Relaxed crystal structures

Be2GeON2 (P3m1), relaxed in r2SCAN:
{"group": "P3m1", "cell": {"a": 2.91, "c": 7.004}, "sites": [["Be", "1a", 0, 0, 0], ["Be", "1b", "1/3", "2/3", 0.3022], ["Ge", "1c", "2/3", "1/3", 0.6731], ["O", "1a", 0, 0, 0.2417], ["N", "1b", "1/3", "2/3", 0.557], ["N", "1c", "2/3", "1/3", 0.9261]]}

Be2GeON2 (P63mc), relaxed in r2SCAN:
{"group": "P6_3mc", "cell": {"a": 8.671, "c": 4.713}, "sites": [["Be", "6c", 0.1045, -0.1045, 0.005], ["Be", "6c", 0.2175, -0.2175, 0.5035], ["Ge", "6c", 0.4451, -0.4451, 0.0016], ["O", "6c", 0.107, -0.107, 0.3809], ["N", "6c", 0.2141, -0.2141, 0.8723], ["N", "6c", 0.4392, -0.4392, 0.3915]]}

Be2GeON2 (C2), relaxed in r2SCAN:
{"group": "C2", "cell": {"a": 8.174, "b": 8.192, "c": 18.259, "beta": 96.43}, "sites": [["N", "2a", 0, 0.995, 0], ["N", "2a", 0, 0.4933, 0], ["N", "4c", 0.2491, 0.2643, 0.0001], ["Ge", "4c", 0.1394, 0.1294, 0.0597], ["Ge", "4c", 0.64, 0.129, 0.0582], ["Be", "4c", 0.3893, 0.3795, 0.0582], ["Be", "4c", 0.8902, 0.3789, 0.0599], ["N", "4c", 0.288, 0.0031, 0.1189], ["N", "4c", 0.7908, 0.0057, 0.117], ["N", "4c", 0.0213, 0.2554, 0.1192], ["N", "4c", 0.5179, 0.2526, 0.1168], ["Ge", "4c", 0.1735, 0.3829, 0.177], ["Ge", "4c", 0.6649, 0.3756, 0.1769], ["Be", "4c", 0.4207, 0.1304, 0.1769], ["Be", "4c", 0.9178, 0.128, 0.1771], ["N", "4c", 0.0483, 0.0036, 0.236], ["N", "4c", 0.5602, 0.0151, 0.2358], ["N", "4c", 0.3198, 0.2548, 0.236], ["N", "4c", 0.8076, 0.2435, 0.2358], ["Ge", "4c", 0.1986, 0.1292, 0.2944], ["Ge", "4c", 0.9484, 0.3792, 0.2938], ["Be", "4c", 0.4488, 0.3792, 0.2949], ["Be", "4c", 0.6986, 0.1293, 0.2948], ["N", "4c", 0.339, 0.0037, 0.3547], ["N", "4c", 0.0883, 0.2547, 0.3546], ["O", "4c", 0.8363, 0.0043, 0.3486], ["O", "4c", 0.588, 0.2541, 0.3487], ["Be", "4c", 0.2307, 0.3849, 0.4031], ["Be", "4c", 0.4817, 0.1343, 0.403], ["Be", "4c", 0.7208, 0.3735, 0.4031], ["Be", "4c", 0.9698, 0.1242, 0.403], ["O", "4c", 0.1092, 0.0009, 0.4506], ["O", "4c", 0.6165, 0.0076, 0.4526], ["O", "4c", 0.3661, 0.2575, 0.4506], ["O", "4c", 0.8598, 0.2509, 0.4526], ["Be", "4c", 0.2494, 0.1292, 0.4975], ["Be", "2b", 0, 0.8792, 0.5], ["Be", "2b", 0, 0.3792, 0.5]]}

Be2GeON2 (Cmc21), relaxed in r2SCAN:
{"group": "Cmc2_1", "cell": {"a": 2.91, "b": 14.846, "c": 4.711}, "sites": [["Ge", "4a", 0, 0.0596, 0], ["N", "4a", 0, 0.061, 0.3907], ["N", "4a", 0, 0.6206, 0.8673], ["Be", "4a", 0, 0.6186, 0.4999], ["Be", "4a", 0, 0.7282, 0.0003], ["O", "4a", 0, 0.7235, 0.3748]]}

Be2GeON2 (C2), relaxed in r2SCAN:
{"group": "C2", "cell": {"a": 8.213, "b": 8.213, "c": 6.389, "beta": 108.57}, "sites": [["N", "2a", 0, 0.989, 0], ["N", "2a", 0, 0.512, 0], ["N", "4c", 0.2602, 0.2515, -0.0052], ["Ge", "4c", 0.1701, 0.124, 0.1691], ["Ge", "4c", 0.9183, 0.3782, 0.1788], ["Be", "4c", 0.4219, 0.3727, 0.1741], ["Be", "4c", 0.6648, 0.1305, 0.1775], ["N", "4c", 0.3373, 0.0038, 0.3578], ["N", "4c", 0.0906, 0.2487, 0.3515], ["O", "4c", 0.8377, -0.0028, 0.3357], ["O", "4c", 0.5813, 0.2541, 0.3387], ["Be", "4c", 0.2598, 0.3767, 0.4963], ["Be", "2b", 0, 0.6365, 0.5], ["Be", "2b", 0, 0.1151, 0.5]]}

Be2GeON2 (I-4m2), relaxed in r2SCAN:
{"group": "I-4m2", "cell": {"a": 2.914, "c": 11.921}, "sites": [["Ge", "2a", 0, 0, 0], ["N", "4f", 0, 0.5, 0.0945], ["Be", "4e", 0, 0, 0.6764], ["O", "2d", 0, 0.5, 0.75]]}

Be2GeON2 (Cc), relaxed in r2SCAN:
{"group": "Cc", "cell": {"a": 8.687, "b": 4.983, "c": 4.718, "beta": 90.23}, "sites": [["Ge", "4a", 0, 0.1767, 0.5], ["Be", "4a", 0.1621, 0.344, 0.0068], ["Be", "4a", 0.821, 0.3291, -0.0054], ["N", "4a", 0.1692, 0.3406, 0.3689], ["O", "4a", 0.8223, 0.3447, 0.3711], ["N", "4a", -0.0092, 0.18, 0.8907]]}

Be2GeON2 (Cmc21), relaxed in r2SCAN:
{"group": "Cmc2_1", "cell": {"a": 2.904, "b": 14.781, "c": 4.84}, "sites": [["Ge", "4a", 0, 0.0587, 0], ["N", "4a", 0, 0.0626, 0.3819], ["N", "4a", 0, 0.6151, 0.8575], ["Be", "4a", 0, 0.6163, 0.4998], ["Be", "4a", 0, 0.7304, 0.8314], ["O", "4a", 0, 0.7283, 0.46]]}

Be2GeON2 (P21), relaxed in r2SCAN:
{"group": "P2_1", "cell": {"a": 5.767, "b": 4.76, "c": 22.435, "beta": 93.59}, "sites": [["Ge", "2a", 0.2653, 0, 0.0365], ["Be", "2a", 0.7599, 0.0011, 0.0397], ["N", "2a", 0.2683, 0.3885, 0.0365], ["N", "2a", 0.7521, 0.3658, 0.0406], ["Ge", "2a", 0.021, 0.5011, 0.0792], ["Be", "2a", 0.5201, 0.5004, 0.0764], ["N", "2a", 0.0146, 0.8896, 0.079], ["N", "2a", 0.5306, 0.8648, 0.0757], ["Ge", "2a", 0.5384, -0.0011, 0.1527], ["Be", "2a", 0.0409, 0.0013, 0.1558], ["N", "2a", 0.5295, 0.3877, 0.1525], ["N", "2a", 0.0488, 0.3668, 0.1565], ["Ge", "2a", 0.7978, 0.5009, 0.1946], ["Be", "2a", 0.2985, 0.5025, 0.192], ["N", "2a", 0.8078, 0.8885, 0.1949], ["N", "2a", 0.2897, 0.8669, 0.1918], ["Ge", "2a", 0.3304, -0.0036, 0.2698], ["Be", "2a", 0.8127, -0.0026, 0.2723], ["N", "2a", 0.3283, 0.3878, 0.2693], ["N", "2a", 0.807, 0.3652, 0.2723], ["Ge", "2a", 0.0751, 0.5037, 0.307], ["Be", "2a", 0.5793, 0.5096, 0.3083], ["N", "2a", 0.071, 0.8884, 0.3095], ["N", "2a", 0.5901, 0.8685, 0.3094], ["Be", "2a", 0.0947, -0.0137, 0.3827], ["Be", "2a", 0.6001, -0.0045, 0.3791], ["O", "2a", 0.0962, 0.3709, 0.3853], ["O", "2a", 0.597, 0.3742, 0.3837], ["Be", "2a", 0.3668, 0.5076, 0.4148], ["Be", "2a", 0.8418, 0.5073, 0.4151], ["O", "2a", 0.3529, 0.8681, 0.4121], ["O", "2a", 0.8548, 0.8681, 0.4128], ["Be", "2a", 0.3715, 0.8508, 0.4847], ["Be", "2a", 0.8713, 0.8517, 0.4854], ["O", "2a", 0.373, 0.4835, 0.4875], ["O", "2a", 0.8708, 0.4838, 0.4878]]}

Be2GeON2 (P-4m2), relaxed in r2SCAN:
{"group": "P-4m2", "cell": {"a": 2.915, "c": 71.452}, "sites": [["Be", "1a", 0, 0, 0], ["Be", "2e", 0, 0, 0.059], ["Be", "2e", 0, 0, 0.118], ["Be", "2e", 0, 0, 0.177], ["Be", "2e", 0, 0, 0.236], ["Be", "2e", 0, 0, 0.295], ["Be", "2e", 0, 0, 0.354], ["Be", "2f", 0.5, 0.5, 0.3784], ["Be", "2e", 0, 0, 0.4027], ["Be", "2f", 0.5, 0.5, 0.427], ["Be", "2e", 0, 0, 0.4514], ["Be", "2f", 0.5, 0.5, 0.4757], ["Be", "1d", 0, 0, 0.5], ["Ge", "2f", 0.5, 0.5, 0.0295], ["Ge", "2f", 0.5, 0.5, 0.0885], ["Ge", "2f", 0.5, 0.5, 0.1475], ["Ge", "2f", 0.5, 0.5, 0.2065], ["Ge", "2f", 0.5, 0.5, 0.2655], ["Ge", "2f", 0.5, 0.5, 0.3245], ["N", "2g", 0, 0.5, 0.0137], ["N", "2g", 0, 0.5, 0.0727], ["N", "2g", 0, 0.5, 0.1317], ["N", "2g", 0, 0.5, 0.1907], ["N", "2g", 0, 0.5, 0.2498], ["N", "2g", 0, 0.5, 0.3088], ["N", "2g", 0, 0.5, 0.9547], ["N", "2g", 0, 0.5, 0.8957], ["N", "2g", 0, 0.5, 0.8367], ["N", "2g", 0, 0.5, 0.7777], ["N", "2g", 0, 0.5, 0.7187], ["N", "2g", 0, 0.5, 0.6597], ["O", "2g", 0, 0.5, 0.3662], ["O", "2g", 0, 0.5, 0.4149], ["O", "2g", 0, 0.5, 0.4635], ["O", "2g", 0, 0.5, 0.6094], ["O", "2g", 0, 0.5, 0.5608], ["O", "2g", 0, 0.5, 0.5122]]}

Be2GeON2 (Cmc21), relaxed in r2SCAN:
{"group": "Cmc2_1", "cell": {"a": 2.903, "b": 73.903, "c": 4.765}, "sites": [["Ge", "4a", 0, 0.0122, 0.0003], ["N", "4a", 0, 0.012, 0.3884], ["Be", "4a", 0, 0.5234, 0.5006], ["N", "4a", 0, 0.5244, 0.8647], ["Be", "4a", 0, 0.5463, 0.0005], ["N", "4a", 0, 0.5453, 0.3647], ["Ge", "4a", 0, 0.0575, 0.5003], ["N", "4a", 0, 0.0577, 0.8883], ["Ge", "4a", 0, 0.0818, 0.0003], ["N", "4a", 0, 0.0817, 0.3883], ["Be", "4a", 0, 0.5931, 0.5007], ["N", "4a", 0, 0.5941, 0.8647], ["Be", "4a", 0, 0.6159, 0.0001], ["N", "4a", 0, 0.6151, 0.3646], ["Ge", "4a", 0, 0.1274, 0.5004], ["N", "4a", 0, 0.1272, 0.8882], ["Ge", "4a", 0, 0.1513, 0], ["N", "4a", 0, 0.1517, 0.3881], ["Be", "4a", 0, 0.6633, 0.4993], ["N", "4a", 0, 0.6633, 0.8656], ["Be", "4a", 0, 0.685, -0.0021], ["O", "4a", 0, 0.6848, 0.3717], ["Be", "4a", 0, 0.1939, 0.5043], ["O", "4a", 0, 0.1936, 0.8703], ["Be", "4a", 0, 0.2155, 0.8509], ["O", "4a", 0, 0.2163, 0.484], ["Be", "4a", 0, 0.7243, 0.3469], ["O", "4a", 0, 0.7233, 0.9873], ["Be", "4a", 0, 0.7456, 0.0014], ["O", "4a", 0, 0.7467, 0.3628]]}

BeO (P42/mnm), no spin, relaxed in r2SCAN:
{"group": "P4_2/mnm", "cell": {"a": 4.604, "c": 2.683}, "sites": [["Be", "4f", 0.1733, 0.1733, 0], ["O", "4g", 0.8112, 0.1888, 0]]}

Be2GeON2 (Pmc21), relaxed in r2SCAN:
{"group": "Pmc2_1", "cell": {"a": 2.924, "b": 14.722, "c": 4.841}, "sites": [["Be", "2a", 0, 0.057, 0], ["Be", "2a", 0, 0.2932, 0.4978], ["Be", "2a", 0, 0.3999, 0.9847], ["Be", "2b", 0.5, 0.4498, 0.6557], ["Ge", "2b", 0.5, 0.1139, 0.4991], ["Ge", "2b", 0.5, 0.234, 0.9981], ["O", "2a", 0, 0.3949, 0.6316], ["O", "2b", 0.5, 0.4538, 0.0091], ["N", "2a", 0, 0.0528, 0.6354], ["N", "2a", 0, 0.2953, 0.1341], ["N", "2b", 0.5, 0.1133, 0.114], ["N", "2b", 0.5, 0.235, 0.6131]]}
